Relaxed structures: I4/mmm SrGa4(103) on Pnma NiGe(001)

2 cells of SrGa4(103) on 4 of NiGe(001), with [010] along [1-20]; the film is strained by −1.0% and −1.6% in the plane and +1.4% along its normal. The learned potential PET-MAD placed the film on the substrate, for up to three pairs of terminations. DFT then relaxed up to 6 Å on each side of the interface, with the rest of the substrate held and the rest of the film rigid, and the same atoms of each slab alone.

The interface (40 Ga, 32 Ge, 32 Ni and 10 Sr atoms), relaxed in r2SCAN+rVV10:
114
Lattice="6.8514 5.3152 0 -6.8514 5.3152 0 0 0 38.4" pbc="T T F"
Ge 0.861 1.619 7.068
Ge -2.564 6.934 7.068
Ge 0.861 6.934 7.068
Ge 4.287 6.934 7.068
Ni -4.279 5.44 7.618
Ni -0.854 5.44 7.618
Ni 2.572 5.44 7.618
Ni 5.998 5.44 7.618
Ni -0.854 2.711 8.198
Ni 2.572 2.711 8.198
Ni -0.854 8.026 8.198
Ni 2.572 8.026 8.198
Ge -2.566 4.287 8.721
Ge 0.859 4.287 8.721
Ge 4.285 4.287 8.721
Ge 0.859 9.603 8.721
Ge -0.853 1.052 9.827
Ge -4.279 6.367 9.827
Ge -0.853 6.367 9.827
Ge 2.572 6.367 9.827
Ni -2.568 2.647 10.397
Ni 0.858 2.647 10.397
Ni -2.568 7.962 10.397
Ni 0.858 7.962 10.397
Ni -5.992 5.281 11.046
Ni -2.567 5.281 11.046
Ni 0.859 5.281 11.046
Ni 4.285 5.281 11.046
Ge -4.281 3.677 11.679
Ge -0.856 3.677 11.679
Ge 2.57 3.677 11.679
Ge -0.856 8.993 11.679
Ge 0.831 1.6 12.682
Ge 0.852 6.927 12.68
Ge -2.554 6.955 12.676
Ge 4.294 6.958 12.662
Ni -4.258 5.344 13.306
Ni -0.866 5.341 13.345
Ni 2.609 5.337 13.325
Ni 5.945 5.312 13.323
Ni 2.544 2.685 13.89
Ni 2.562 8.014 13.876
Ni -0.854 2.681 13.956
Ni -0.836 7.98 13.975
Ge 4.259 4.22 14.64
Ge -2.572 4.274 14.634
Ge 0.874 4.316 14.592
Ge 0.866 9.59 14.591
Ge -0.948 0.861 15.583
Ge -4.26 6.466 15.588
Ge 2.646 6.568 15.637
Ge -0.843 6.252 15.666
Ni 0.583 2.596 16.141
Ni -2.285 2.643 16.279
Ni -2.345 7.937 16.324
Ni 0.645 7.947 16.299
Ni -5.867 5.295 16.757
Ni 3.999 5.156 16.923
Ni -2.745 5.288 16.892
Ni 1.169 5.293 16.863
Ge 2.476 3.262 17.36
Ge -4.223 3.533 17.363
Ge -0.765 4.133 17.474
Ge -0.797 9.388 17.588
Ga -0.211 1.737 18.286
Ga 0.799 7.109 18.633
Ga 2.546 5.232 19.01
Ga -2.477 4.573 19.291
Ga 4.956 5.689 19.625
Sr -2.284 7.687 19.642
Ga 1.428 3.077 19.947
Sr -5.525 5.01 19.883
Ga 3.234 7.663 20.024
Ga -0.091 5.151 20.216
Ga 0.508 7.723 21.503
Ga 5.726 4.491 21.829
Ga -2.894 5.199 21.764
Ga 2.32 1.907 21.977
Sr -0.956 2.525 22.208
Sr 2.559 5.16 22.38
Ga 2.692 8.489 22.704
Ga -0.662 5.843 22.786
Ga -5.799 5.23 23.088
Ga -2.272 7.878 23.102
Ga 1.836 2.558 24.42
Ga 5.261 5.216 24.42
Ga 0.249 4.581 24.715
Ga 3.675 7.239 24.715
Sr -2.99 5.245 25.161
Sr 0.436 7.902 25.161
Ga 0.623 0.586 25.604
Ga 4.049 3.243 25.604
Ga -0.962 2.609 25.897
Ga 2.464 5.266 25.897
Ga -0.254 5.266 27.232
Ga 3.172 7.923 27.232
Ga -5.25 4.617 27.486
Ga -1.825 7.275 27.486
Sr 1.79 2.615 27.898
Sr 5.215 5.272 27.898
Ga -1.463 3.291 28.437
Ga 1.963 5.949 28.437
Ga -3.08 5.358 28.768
Ga 0.346 8.015 28.768
Ga -5.719 5.243 30.02
Ga -2.294 7.901 30.02
Ga -0.454 1.976 30.396
Ga 2.972 4.634 30.396
Sr -0.263 5.276 30.84
Sr 3.163 7.933 30.84
Ga 1.856 2.534 31.296
Ga 5.282 5.191 31.296
Ga -3.45 5.855 31.474
Ga -0.024 8.513 31.474

The strained slab of I4/mmm SrGa4(103) alone (40 Ga and 10 Sr atoms), relaxed in r2SCAN+rVV10:
50
Lattice="6.8514 5.3152 0 -6.8514 5.3152 0 0 0 25.92" pbc="T T F"
Ga -2.597 4.699 6.535
Ga 0.828 7.357 6.535
Ga -1.035 2.725 6.817
Ga 2.391 5.383 6.817
Sr -5.747 5.262 7.227
Sr -2.321 7.92 7.227
Ga 1.316 3.229 7.682
Ga 4.742 5.886 7.682
Ga -0.284 5.265 8.073
Ga 3.141 7.923 8.073
Ga -2.891 5.153 9.266
Ga 0.534 7.811 9.266
Ga 2.341 1.892 9.601
Ga 5.767 4.55 9.601
Sr -0.904 2.562 10.233
Sr 2.522 5.22 10.233
Ga -4.15 3.263 10.614
Ga -0.724 5.921 10.614
Ga -5.749 5.273 10.832
Ga -2.323 7.931 10.832
Ga 1.836 2.583 12.218
Ga 5.262 5.24 12.218
Ga 0.25 4.606 12.513
Ga 3.675 7.263 12.513
Sr -2.989 5.269 12.959
Sr 0.437 7.927 12.959
Ga 0.624 0.61 13.403
Ga 4.05 3.268 13.403
Ga -0.961 2.633 13.695
Ga 2.465 5.29 13.695
Ga -0.253 5.29 15.03
Ga 3.172 7.947 15.03
Ga -5.25 4.642 15.284
Ga -1.824 7.299 15.284
Sr 1.79 2.639 15.696
Sr 5.216 5.296 15.696
Ga -1.462 3.315 16.235
Ga 1.963 5.973 16.235
Ga -3.079 5.382 16.567
Ga 0.346 8.039 16.567
Ga -5.719 5.267 17.818
Ga -2.293 7.925 17.818
Ga -0.453 2 18.194
Ga 2.973 4.658 18.194
Sr -0.262 5.3 18.639
Sr 3.163 7.958 18.639
Ga 1.856 2.558 19.094
Ga 5.282 5.215 19.094
Ga -3.449 5.88 19.273
Ga -0.023 8.537 19.273
